Relaxed structures from a DFT study of CH2C(C)CHC adsorbed on Ru(0001) precovered with 9.8 O per nm²

They can include metastable forms and reference structures, such as a clean host or a free molecule. Learned potentials proposed many of the starting structures, and made any amorphous part.

A slab (C5H3O10Ru64), relaxed in rev-vdW-DF2 with the first 32 atoms held:
82
Lattice="10.8425 0 0 -5.4212 9.3898 0 0 0 25" pbc="T T F"
Ru 0 1.565 6
Ru 2.711 1.565 6
Ru 5.421 1.565 6
Ru 8.132 1.565 6
Ru -1.355 3.912 6
Ru 1.355 3.912 6
Ru 4.066 3.912 6
Ru 6.777 3.912 6
Ru -2.711 6.26 6
Ru 0 6.26 6
Ru 2.711 6.26 6
Ru 5.421 6.26 6
Ru -4.066 8.607 6
Ru -1.355 8.607 6
Ru 1.355 8.607 6
Ru 4.066 8.607 6
Ru 1.355 0.783 8.138
Ru 4.066 0.783 8.138
Ru 6.777 0.783 8.138
Ru 9.487 0.783 8.138
Ru 0 3.13 8.138
Ru 2.711 3.13 8.138
Ru 5.421 3.13 8.138
Ru 8.132 3.13 8.138
Ru -1.355 5.477 8.138
Ru 1.355 5.477 8.138
Ru 4.066 5.477 8.138
Ru 6.777 5.477 8.138
Ru -2.711 7.825 8.138
Ru 0 7.825 8.138
Ru 2.711 7.825 8.138
Ru 5.421 7.825 8.138
Ru 0.007 1.552 10.237
Ru 2.693 1.561 10.259
Ru 5.437 1.556 10.252
Ru 8.127 1.552 10.274
Ru -1.351 3.933 10.268
Ru 1.352 3.929 10.303
Ru 4.059 3.931 10.261
Ru 6.761 3.931 10.293
Ru -2.7 6.251 10.257
Ru -0.01 6.26 10.259
Ru 2.725 6.252 10.262
Ru 5.401 6.257 10.262
Ru -4.073 8.624 10.261
Ru -1.363 8.612 10.315
Ru 1.353 8.616 10.256
Ru 4.051 8.611 10.314
Ru 4.066 0.759 12.425
Ru 0.031 3.116 12.415
Ru 2.69 3.143 12.43
Ru 5.426 3.134 12.414
Ru 8.078 3.14 12.419
Ru 1.346 5.457 12.436
Ru 6.776 5.468 12.428
Ru -2.691 7.83 12.428
Ru -0.03 7.833 12.429
Ru 2.721 7.84 12.438
Ru 5.398 7.834 12.434
Ru 1.352 0.783 12.468
Ru 6.779 0.774 12.486
Ru 9.498 0.771 12.471
Ru -1.35 5.473 12.485
Ru 4.063 5.478 12.467
C 8.162 1.54 13.719
O 0.021 1.567 13.704
O 2.723 1.572 13.661
O 5.401 1.569 13.676
C -1.297 3.876 13.662
O 4.068 3.905 13.665
O -2.724 6.264 13.683
O 0.011 6.277 13.69
O 2.701 6.261 13.665
O 5.427 6.26 13.668
O -4.068 8.591 13.662
O 1.335 8.577 13.684
C 7.995 2.539 14.686
C -1.758 3.505 14.987
H 7.048 2.6 15.236
C -1.451 4.071 16.165
H -0.695 4.854 16.221
H -1.963 3.774 17.081

A slab (C5H3O10Ru64), relaxed in rev-vdW-DF2 with the first 32 atoms held:
82
Lattice="10.8425 0 0 -5.4212 9.3898 0 0 0 25" pbc="T T F"
Ru 0 1.565 6
Ru 2.711 1.565 6
Ru 5.421 1.565 6
Ru 8.132 1.565 6
Ru -1.355 3.912 6
Ru 1.355 3.912 6
Ru 4.066 3.912 6
Ru 6.777 3.912 6
Ru -2.711 6.26 6
Ru 0 6.26 6
Ru 2.711 6.26 6
Ru 5.421 6.26 6
Ru -4.066 8.607 6
Ru -1.355 8.607 6
Ru 1.355 8.607 6
Ru 4.066 8.607 6
Ru 1.355 0.783 8.138
Ru 4.066 0.783 8.138
Ru 6.777 0.783 8.138
Ru 9.487 0.783 8.138
Ru 0 3.13 8.138
Ru 2.711 3.13 8.138
Ru 5.421 3.13 8.138
Ru 8.132 3.13 8.138
Ru -1.355 5.477 8.138
Ru 1.355 5.477 8.138
Ru 4.066 5.477 8.138
Ru 6.777 5.477 8.138
Ru -2.711 7.825 8.138
Ru 0 7.825 8.138
Ru 2.711 7.825 8.138
Ru 5.421 7.825 8.138
Ru 5.426 1.561 10.242
Ru 4.053 3.906 10.248
Ru 0.024 6.311 10.223
Ru 0.013 1.576 10.274
Ru 2.676 1.579 10.293
Ru 8.108 1.569 10.283
Ru -1.344 3.917 10.262
Ru 1.367 3.892 10.278
Ru 6.776 3.896 10.276
Ru -2.708 6.284 10.266
Ru 2.717 6.262 10.286
Ru 5.416 6.268 10.263
Ru -4.041 8.628 10.264
Ru -1.35 8.593 10.289
Ru 1.339 8.622 10.254
Ru 4.061 8.594 10.259
Ru 9.475 0.802 12.314
Ru 6.767 5.411 12.345
Ru 6.813 0.788 12.388
Ru 5.425 3.136 12.359
Ru -1.319 5.536 12.409
Ru 1.36 5.468 12.42
Ru 4.091 5.573 12.42
Ru 2.807 7.793 12.427
Ru 5.33 7.768 12.418
Ru 1.299 0.772 12.516
Ru 4.034 0.774 12.48
Ru 8.03 3.064 12.481
Ru 2.708 3.16 12.497
Ru 0.041 7.835 12.496
Ru -0.03 3.117 12.569
Ru -2.753 7.798 12.554
O 5.478 1.597 13.636
C -1.449 4.004 13.632
O 4.165 4.016 13.646
O -0.169 1.465 13.733
O 2.69 1.578 13.704
O 1.4 3.98 13.729
C -2.748 6.158 13.665
O 0.089 6.269 13.696
O -4.21 8.55 13.693
O -1.338 8.612 13.716
O 1.517 8.644 13.664
O 4.072 7.04 13.823
C 8.268 3.954 14.529
C 7.514 5.232 14.548
C 7.801 2.667 14.833
H 8.522 1.867 15
H 6.793 2.522 15.222
H 6.755 5.456 15.302

A slab (C5H3O10Ru64), relaxed in rev-vdW-DF2 with the first 32 atoms held:
82
Lattice="10.8425 0 0 -5.4212 9.3898 0 0 0 25" pbc="T T F"
Ru 0 1.565 6
Ru 2.711 1.565 6
Ru 5.421 1.565 6
Ru 8.132 1.565 6
Ru -1.355 3.912 6
Ru 1.355 3.912 6
Ru 4.066 3.912 6
Ru 6.777 3.912 6
Ru -2.711 6.26 6
Ru 0 6.26 6
Ru 2.711 6.26 6
Ru 5.421 6.26 6
Ru -4.066 8.607 6
Ru -1.355 8.607 6
Ru 1.355 8.607 6
Ru 4.066 8.607 6
Ru 1.355 0.783 8.138
Ru 4.066 0.783 8.138
Ru 6.777 0.783 8.138
Ru 9.487 0.783 8.138
Ru 0 3.13 8.138
Ru 2.711 3.13 8.138
Ru 5.421 3.13 8.138
Ru 8.132 3.13 8.138
Ru -1.355 5.477 8.138
Ru 1.355 5.477 8.138
Ru 4.066 5.477 8.138
Ru 6.777 5.477 8.138
Ru -2.711 7.825 8.138
Ru 0 7.825 8.138
Ru 2.711 7.825 8.138
Ru 5.421 7.825 8.138
Ru 5.419 1.565 10.246
Ru -1.338 3.902 10.241
Ru -2.719 6.285 10.239
Ru 4.041 8.6 10.248
Ru 0.001 1.588 10.285
Ru 2.697 1.565 10.283
Ru 8.128 1.571 10.305
Ru 1.345 3.91 10.273
Ru 4.064 3.924 10.255
Ru 6.784 3.906 10.28
Ru 0.031 6.288 10.259
Ru 2.714 6.28 10.253
Ru 5.408 6.269 10.291
Ru -4.05 8.612 10.28
Ru -1.375 8.607 10.271
Ru 1.369 8.605 10.25
Ru -1.334 5.519 12.343
Ru 6.774 0.796 12.393
Ru 9.465 0.787 12.406
Ru 5.436 3.153 12.377
Ru 6.751 5.436 12.356
Ru 1.334 5.472 12.418
Ru 4.108 5.472 12.414
Ru -0.019 7.808 12.425
Ru 5.41 7.798 12.416
Ru 1.337 0.783 12.53
Ru 4.036 0.777 12.5
Ru 2.709 3.125 12.523
Ru 8.048 3.079 12.488
Ru -0.046 3.155 12.542
Ru -2.733 7.784 12.536
Ru 2.692 7.825 12.455
O 5.477 1.615 13.645
C -1.415 4.08 13.65
O 2.724 6.243 13.639
O 4.053 8.607 13.646
O -0.102 1.553 13.722
O 2.702 1.564 13.744
O 1.331 3.98 13.72
O 4.191 3.97 13.688
C -2.678 6.159 13.663
O -4.14 8.537 13.72
O -1.323 8.556 13.714
O 1.338 8.621 13.655
C 8.293 3.981 14.536
C 7.542 5.26 14.549
C 7.833 2.688 14.823
H 8.558 1.893 14.999
H 6.825 2.535 15.209
H 6.788 5.504 15.302

A slab (C5H3O10Ru64), relaxed in rev-vdW-DF2 with the first 32 atoms held:
82
Lattice="10.8425 0 0 -5.4212 9.3898 0 0 0 25" pbc="T T F"
Ru 0 1.565 6
Ru 2.711 1.565 6
Ru 5.421 1.565 6
Ru 8.132 1.565 6
Ru -1.355 3.912 6
Ru 1.355 3.912 6
Ru 4.066 3.912 6
Ru 6.777 3.912 6
Ru -2.711 6.26 6
Ru 0 6.26 6
Ru 2.711 6.26 6
Ru 5.421 6.26 6
Ru -4.066 8.607 6
Ru -1.355 8.607 6
Ru 1.355 8.607 6
Ru 4.066 8.607 6
Ru 1.355 0.783 8.138
Ru 4.066 0.783 8.138
Ru 6.777 0.783 8.138
Ru 9.487 0.783 8.138
Ru 0 3.13 8.138
Ru 2.711 3.13 8.138
Ru 5.421 3.13 8.138
Ru 8.132 3.13 8.138
Ru -1.355 5.477 8.138
Ru 1.355 5.477 8.138
Ru 4.066 5.477 8.138
Ru 6.777 5.477 8.138
Ru -2.711 7.825 8.138
Ru 0 7.825 8.138
Ru 2.711 7.825 8.138
Ru 5.421 7.825 8.138
Ru 4.053 3.93 10.239
Ru 5.41 6.263 10.241
Ru -1.39 8.63 10.238
Ru 0.006 1.552 10.254
Ru 2.706 1.561 10.275
Ru 5.423 1.554 10.277
Ru 8.12 1.565 10.261
Ru -1.362 3.929 10.27
Ru 1.343 3.904 10.264
Ru 6.773 3.919 10.324
Ru -0.014 6.247 10.262
Ru -2.695 6.26 10.28
Ru 2.724 6.258 10.255
Ru -4.07 8.614 10.277
Ru 1.359 8.627 10.271
Ru 4.065 8.619 10.295
Ru 1.421 5.45 12.336
Ru 9.495 0.761 12.436
Ru 0.024 3.131 12.426
Ru 5.444 3.139 12.42
Ru 8.114 3.147 12.444
Ru 2.685 3.175 12.421
Ru 4.039 5.487 12.402
Ru 6.799 5.453 12.432
Ru -0.001 7.83 12.41
Ru 2.741 7.781 12.365
Ru 5.377 7.83 12.42
Ru 1.334 0.793 12.475
Ru 4.083 0.786 12.512
Ru 6.809 0.774 12.541
Ru -2.704 7.811 12.515
Ru -1.303 5.473 12.558
O 5.369 6.26 13.645
O -0.009 1.573 13.679
O 2.672 1.636 13.675
O 5.455 1.643 13.717
O 8.182 1.585 13.702
O -1.334 3.869 13.701
O 4.039 3.962 13.654
O -2.741 6.204 13.73
C 0.218 6.267 13.672
C 1.379 8.526 13.697
O -4.146 8.605 13.68
O -1.331 8.592 13.724
C 1.675 7.784 14.827
C 0.864 6.557 14.958
H 2.36 8.109 15.616
H 0.104 4.925 16.09
C 0.754 5.8 16.076
H 1.303 6.053 16.983

A slab (C5H3O10Ru64), relaxed in rev-vdW-DF2 with the first 32 atoms held:
82
Lattice="10.8425 0 0 -5.4212 9.3898 0 0 0 25" pbc="T T F"
Ru 0 1.565 6
Ru 2.711 1.565 6
Ru 5.421 1.565 6
Ru 8.132 1.565 6
Ru -1.355 3.912 6
Ru 1.355 3.912 6
Ru 4.066 3.912 6
Ru 6.777 3.912 6
Ru -2.711 6.26 6
Ru 0 6.26 6
Ru 2.711 6.26 6
Ru 5.421 6.26 6
Ru -4.066 8.607 6
Ru -1.355 8.607 6
Ru 1.355 8.607 6
Ru 4.066 8.607 6
Ru 1.355 0.783 8.138
Ru 4.066 0.783 8.138
Ru 6.777 0.783 8.138
Ru 9.487 0.783 8.138
Ru 0 3.13 8.138
Ru 2.711 3.13 8.138
Ru 5.421 3.13 8.138
Ru 8.132 3.13 8.138
Ru -1.355 5.477 8.138
Ru 1.355 5.477 8.138
Ru 4.066 5.477 8.138
Ru 6.777 5.477 8.138
Ru -2.711 7.825 8.138
Ru 0 7.825 8.138
Ru 2.711 7.825 8.138
Ru 5.421 7.825 8.138
Ru 1.333 3.926 10.249
Ru 6.783 3.921 10.243
Ru 2.683 6.222 10.233
Ru 1.326 8.597 10.24
Ru 4.087 8.626 10.247
Ru -0.005 1.595 10.255
Ru 2.712 1.571 10.277
Ru 5.419 1.559 10.273
Ru 8.137 1.559 10.326
Ru -1.341 3.901 10.277
Ru 4.07 3.898 10.257
Ru -2.734 6.282 10.292
Ru 0.009 6.264 10.269
Ru 5.437 6.259 10.263
Ru -4.059 8.579 10.278
Ru -1.357 8.586 10.272
Ru 4.06 5.507 12.326
Ru 2.727 7.774 12.326
Ru 1.362 0.772 12.393
Ru 4.054 0.898 12.416
Ru 2.808 3.117 12.409
Ru 5.349 3.07 12.405
Ru 8.12 3.121 12.386
Ru 1.417 5.483 12.418
Ru 9.451 0.808 12.497
Ru 6.798 0.851 12.496
Ru 0.021 3.138 12.468
Ru -1.364 5.481 12.491
Ru 6.75 5.474 12.497
Ru 0.019 7.829 12.518
Ru -2.711 7.864 12.5
Ru 5.403 7.806 12.576
O 0.072 1.569 13.646
O 6.719 3.823 13.634
O 1.494 3.916 13.649
C 1.486 8.538 13.623
O -1.389 3.851 13.679
O 5.29 6.139 13.726
O 0.072 6.22 13.7
O -2.718 6.278 13.707
C 3.935 8.513 13.707
O -4.027 8.688 13.726
O -1.343 8.749 13.676
O 4.051 2.378 13.812
C 7.387 0.13 14.556
C 8.862 0.1 14.594
C 6.548 1.207 14.855
H 5.481 1.042 14.989
H 9.448 0.647 15.336
H 6.964 2.131 15.259

A slab (O10Ru64), relaxed in rev-vdW-DF2 with the first 32 atoms held:
74
Lattice="10.8425 0 0 -5.4212 9.3898 0 0 0 25" pbc="T T F"
Ru 0 1.565 6
Ru 2.711 1.565 6
Ru 5.421 1.565 6
Ru 8.132 1.565 6
Ru -1.355 3.912 6
Ru 1.355 3.912 6
Ru 4.066 3.912 6
Ru 6.777 3.912 6
Ru -2.711 6.26 6
Ru 0 6.26 6
Ru 2.711 6.26 6
Ru 5.421 6.26 6
Ru -4.066 8.607 6
Ru -1.355 8.607 6
Ru 1.355 8.607 6
Ru 4.066 8.607 6
Ru 1.355 0.783 8.138
Ru 4.066 0.783 8.138
Ru 6.777 0.783 8.138
Ru 9.487 0.783 8.138
Ru 0 3.13 8.138
Ru 2.711 3.13 8.138
Ru 5.421 3.13 8.138
Ru 8.132 3.13 8.138
Ru -1.355 5.477 8.138
Ru 1.355 5.477 8.138
Ru 4.066 5.477 8.138
Ru 6.777 5.477 8.138
Ru -2.711 7.825 8.138
Ru 0 7.825 8.138
Ru 2.711 7.825 8.138
Ru 5.421 7.825 8.138
Ru -0.006 6.286 10.245
Ru 0.013 1.556 10.26
Ru 2.691 1.579 10.315
Ru 5.431 1.567 10.264
Ru 8.109 1.562 10.262
Ru -1.35 3.915 10.267
Ru 1.369 3.898 10.268
Ru 4.062 3.894 10.259
Ru 6.762 3.917 10.263
Ru -2.717 6.27 10.275
Ru 2.704 6.261 10.29
Ru 5.417 6.259 10.261
Ru -4.052 8.624 10.256
Ru -1.344 8.598 10.286
Ru 1.344 8.616 10.258
Ru 4.06 8.599 10.27
Ru 9.451 0.827 12.34
Ru 8.125 3.175 12.308
Ru 6.847 5.436 12.318
Ru 6.844 0.797 12.418
Ru -0.051 3.123 12.422
Ru 5.489 3.158 12.412
Ru -1.438 5.435 12.377
Ru 1.314 5.447 12.403
Ru 4.084 5.575 12.419
Ru 5.345 7.747 12.419
Ru -2.735 7.779 12.411
Ru 2.808 7.791 12.431
Ru 1.327 0.77 12.514
Ru 4.061 0.788 12.503
Ru 2.714 3.15 12.501
Ru -0.004 7.809 12.478
O 4.167 4.021 13.64
O -0.093 6.165 13.624
O -4.134 8.479 13.649
O -0.184 1.554 13.68
O 2.706 1.577 13.718
O 5.555 1.623 13.671
O 1.302 3.943 13.673
O -1.394 8.543 13.68
O 1.482 8.602 13.651
O 4.07 7.038 13.823
